Relaxed structures: Pnma Ca2Si(011) on F-43m BN(110)

1 cell of Ca2Si(011) on 8 of BN(110), with [100] along [001]; the film is strained by +0.1% and −4.9% in the plane and +1.5% along its normal. The learned potential PET-MAD placed the film on the substrate, for up to three pairs of terminations. DFT then relaxed up to 6 Å on each side of the interface, with the rest of the substrate held and the rest of the film rigid, and the same atoms of each slab alone.

The interface (88 B, 48 Ca, 88 N and 24 Si atoms), relaxed in r2SCAN+rVV10:
248
Lattice="0 7.2211 0 -10.2122 0 0 0 0 53.76" pbc="T T F"
N -8.936 2.765 7.098
N -6.383 2.765 7.098
N -3.83 2.765 7.098
N -1.277 2.765 7.098
N -8.936 6.375 7.098
N -6.383 6.375 7.098
N -3.83 6.375 7.098
N -1.277 6.375 7.098
B -7.66 3.421 7.317
B -5.107 3.421 7.317
B -2.554 3.421 7.317
B -0.001 3.421 7.317
B -7.66 7.031 7.317
B -5.107 7.031 7.317
B -2.554 7.031 7.317
B -0.001 7.031 7.317
N -7.66 0.923 8.339
N -5.106 0.923 8.339
N -2.553 0.923 8.339
N 0 0.923 8.339
B -8.936 1.801 8.321
B -6.383 1.801 8.321
B -3.83 1.801 8.321
B -1.277 1.801 8.321
N -7.66 4.534 8.339
N -5.106 4.534 8.339
N -2.553 4.534 8.339
N 0 4.534 8.339
B -8.936 5.412 8.321
B -6.383 5.412 8.321
B -3.83 5.412 8.321
B -1.277 5.412 8.321
N -8.936 2.706 9.646
N -6.383 2.706 9.646
N -3.83 2.706 9.646
N -1.277 2.706 9.646
N -8.936 6.317 9.646
N -6.383 6.317 9.646
N -3.83 6.317 9.646
N -1.277 6.317 9.646
B -7.659 3.607 9.662
B -5.106 3.607 9.662
B -2.553 3.607 9.662
B 0 3.607 9.662
B -7.659 7.217 9.662
B -5.106 7.217 9.662
B -2.553 7.217 9.662
B 0 7.217 9.662
N -7.659 0.903 10.914
N -5.106 0.903 10.914
N -2.553 0.903 10.914
N 0 0.903 10.914
B -8.936 1.805 10.914
B -6.383 1.805 10.914
B -3.83 1.805 10.914
B -1.276 1.805 10.914
N -7.659 4.513 10.914
N -5.106 4.513 10.914
N -2.553 4.513 10.914
N 0 4.513 10.914
B -8.936 5.416 10.914
B -6.383 5.416 10.914
B -3.83 5.416 10.914
B -1.276 5.416 10.914
B -7.659 0 12.191
B -5.106 0 12.191
B -2.553 0 12.191
B 0 0 12.191
N -8.936 2.708 12.191
N -6.383 2.708 12.191
N -3.83 2.708 12.191
N -1.276 2.708 12.191
B -7.659 3.611 12.191
B -5.106 3.611 12.191
B -2.553 3.611 12.191
B 0 3.611 12.191
N -8.936 6.319 12.191
N -6.383 6.319 12.191
N -3.83 6.319 12.191
N -1.276 6.319 12.191
N -7.659 0.903 13.467
N -5.106 0.903 13.467
N -2.553 0.903 13.467
N 0 0.903 13.467
B -8.936 1.805 13.467
B -6.383 1.805 13.467
B -3.83 1.805 13.467
B -1.276 1.805 13.467
N -7.659 4.513 13.467
N -5.106 4.513 13.467
N -2.553 4.513 13.467
N 0 4.513 13.467
B -8.936 5.416 13.467
B -6.383 5.416 13.467
B -3.83 5.416 13.467
B -1.276 5.416 13.467
B -7.659 0 14.744
B -5.106 0 14.744
B -2.553 0 14.744
B 0 0 14.744
N -8.936 2.708 14.744
N -6.383 2.708 14.744
N -3.83 2.708 14.744
N -1.276 2.708 14.744
B -7.659 3.611 14.744
B -5.106 3.611 14.744
B -2.553 3.611 14.744
B 0 3.611 14.744
N -8.936 6.319 14.744
N -6.383 6.319 14.744
N -3.83 6.319 14.744
N -1.276 6.319 14.744
N -7.659 0.903 16.02
N -5.106 0.903 16.02
N -2.553 0.903 16.02
N 0 0.903 16.02
B -8.936 1.805 16.02
B -6.383 1.805 16.02
B -3.83 1.805 16.02
B -1.276 1.805 16.02
N -7.659 4.513 16.02
N -5.106 4.513 16.02
N -2.553 4.513 16.02
N 0 4.513 16.02
B -8.936 5.416 16.02
B -6.383 5.416 16.02
B -3.83 5.416 16.02
B -1.276 5.416 16.02
B -7.661 0.01 17.331
B -2.555 0.009 17.332
N -8.939 2.693 17.294
N -6.382 2.69 17.298
N -3.832 2.691 17.299
N -1.276 2.691 17.288
B -7.665 3.593 17.261
B -5.11 3.591 17.265
B -2.547 3.588 17.263
B -0.001 3.593 17.273
N -8.936 6.321 17.292
N -6.384 6.327 17.291
N -3.829 6.327 17.292
N -1.277 6.326 17.293
B -10.208 7.216 17.271
B -5.11 7.211 17.287
N -7.659 4.543 18.543
N -5.108 4.537 18.528
N -7.666 0.91 18.647
N -0.001 0.911 18.611
B -8.915 1.774 18.637
B -6.41 1.758 18.633
B -3.822 1.766 18.63
B -1.296 1.772 18.641
N -2.552 4.529 18.558
N -0.006 4.527 18.554
B -8.942 5.418 18.585
B -6.389 5.428 18.589
B -3.822 5.418 18.581
B -1.278 5.419 18.587
N -5.108 0.893 18.663
N -2.561 0.907 18.66
B -7.664 3.472 19.536
B -2.538 3.431 19.553
B -5.118 3.523 19.579
B -0.009 3.464 19.604
B -10.211 6.999 19.58
B -5.113 6.9 19.664
N -1.279 2.795 19.831
N -8.971 6.287 19.842
N -8.926 2.827 19.86
N -6.386 2.832 19.86
N -3.85 2.837 19.864
N -3.835 6.244 19.868
N -6.377 6.265 19.857
N -1.254 6.298 19.852
B -2.563 7.087 20.047
B -7.657 7.037 20.097
Ca -5.077 1.784 21.699
Ca -10.198 6.043 21.904
Ca -3.073 4.705 21.99
Ca -7.995 3.292 22.197
Si -7.716 0.35 22.348
Si -2.595 0.393 22.362
Ca -0.062 1.226 23.794
Si -5.381 3.837 23.766
Si -0.3 4.039 23.843
Ca -5.205 6.715 23.824
Ca -3.085 2.298 24.874
Ca -8.23 5.62 24.966
Ca -2.046 5.894 25.41
Ca -7.145 2.021 25.465
Ca -5.081 4.558 26.647
Si -9.986 0.328 26.701
Si -4.883 0.371 26.701
Ca -10.202 3.337 26.674
Si -7.633 3.928 27.997
Si -2.535 3.97 27.998
Ca -2.318 0.967 28.095
Ca -7.43 6.932 28.095
Ca -5.354 2.271 29.211
Ca -0.255 5.635 29.211
Ca -9.43 2.027 29.792
Ca -4.324 5.886 29.788
Ca -2.256 3.332 30.908
Ca -7.361 4.593 30.905
Si -2.043 0.328 31.004
Si -7.152 0.371 31.004
Si -9.902 3.928 32.299
Si -4.804 3.97 32.3
Ca -4.587 0.967 32.397
Ca -9.699 6.932 32.398
Ca -7.622 2.271 33.514
Ca -2.524 5.635 33.514
Ca -1.487 2.027 34.094
Ca -6.593 5.886 34.09
Ca -4.525 3.332 35.211
Ca -9.63 4.593 35.208
Si -4.312 0.328 35.306
Si -9.42 0.371 35.306
Si -1.959 3.928 36.602
Si -7.072 3.97 36.603
Ca -6.856 0.967 36.7
Ca -1.755 6.932 36.7
Ca -9.891 2.271 37.817
Ca -4.793 5.635 37.816
Ca -3.756 2.027 38.397
Ca -8.862 5.886 38.393
Ca -6.794 3.332 39.513
Ca -1.687 4.593 39.51
Si -6.581 0.328 39.609
Si -1.477 0.371 39.609
Si -4.228 3.928 40.905
Si -9.341 3.97 40.906
Ca -9.124 0.967 41.003
Ca -4.024 6.932 41.003
Ca -1.985 2.298 42.172
Ca -7.093 5.607 42.181
Ca -5.96 2.143 42.629
Ca -0.855 5.759 42.632
Si -8.958 0.103 43.897
Si -3.851 0.573 43.892
Ca -9.037 3.01 43.855
Ca -3.93 4.883 43.854
Si -1.411 3.842 45.126
Si -6.52 4.057 45.129
Ca -1.277 0.794 45.32
Ca -6.377 7.106 45.321
Ca -4.068 2.708 46.135
Ca -9.173 5.191 46.136

The strained slab of Pnma Ca2Si(011) alone (48 Ca and 24 Si atoms), relaxed in r2SCAN+rVV10:
72
Lattice="0 7.2211 0 -10.2122 0 0 0 0 38.4" pbc="T T F"
Ca -5.378 1.677 6.888
Ca -0.272 6.459 6.888
Ca -8.187 3.64 7.66
Ca -3.081 4.493 7.662
Si -2.904 0.35 7.878
Si -8.01 0.564 7.875
Si -5.606 3.827 9.082
Si -0.499 4.309 9.083
Ca -0.391 1.389 9.158
Ca -5.497 6.747 9.158
Ca -3.466 2.271 10.373
Ca -8.571 5.865 10.37
Ca -7.47 2.115 10.826
Ca -2.362 6.02 10.823
Ca -0.308 3.48 12.014
Ca -5.414 4.657 12.012
Si -0.114 0.44 12.099
Si -5.223 0.483 12.099
Si -7.973 4.04 13.394
Si -2.875 4.082 13.396
Ca -2.658 1.079 13.492
Ca -7.77 7.044 13.493
Ca -5.693 2.383 14.609
Ca -0.595 5.747 14.609
Ca -9.77 2.139 15.19
Ca -4.664 5.998 15.185
Ca -2.596 3.444 16.305
Ca -7.701 4.704 16.303
Si -2.383 0.44 16.401
Si -7.491 0.483 16.401
Si -0.03 4.04 17.697
Si -5.143 4.082 17.698
Ca -4.926 1.079 17.795
Ca -10.038 7.044 17.795
Ca -7.962 2.383 18.912
Ca -2.864 5.747 18.912
Ca -1.827 2.139 19.492
Ca -6.933 5.998 19.488
Ca -4.865 3.444 20.608
Ca -9.97 4.704 20.605
Si -4.652 0.44 20.704
Si -9.76 0.483 20.704
Si -2.299 4.04 22
Si -7.412 4.082 22.001
Ca -7.195 1.079 22.098
Ca -2.095 7.044 22.098
Ca -0.019 2.383 23.215
Ca -5.132 5.747 23.214
Ca -4.096 2.139 23.795
Ca -9.201 5.998 23.791
Ca -7.133 3.444 24.911
Ca -2.026 4.704 24.908
Si -6.92 0.44 25.007
Si -1.817 0.483 25.007
Si -4.567 4.04 26.303
Si -9.681 4.082 26.304
Ca -9.464 1.079 26.401
Ca -4.364 7.044 26.401
Ca -2.324 2.41 27.57
Ca -7.433 5.719 27.579
Ca -6.3 2.255 28.026
Ca -1.194 5.87 28.03
Si -9.298 0.215 29.295
Si -4.191 0.685 29.29
Ca -9.377 3.122 29.252
Ca -4.27 4.995 29.252
Si -1.751 3.954 30.523
Si -6.86 4.168 30.527
Ca -1.617 0.906 30.718
Ca -6.717 7.217 30.719
Ca -4.407 2.82 31.533
Ca -9.513 5.303 31.534
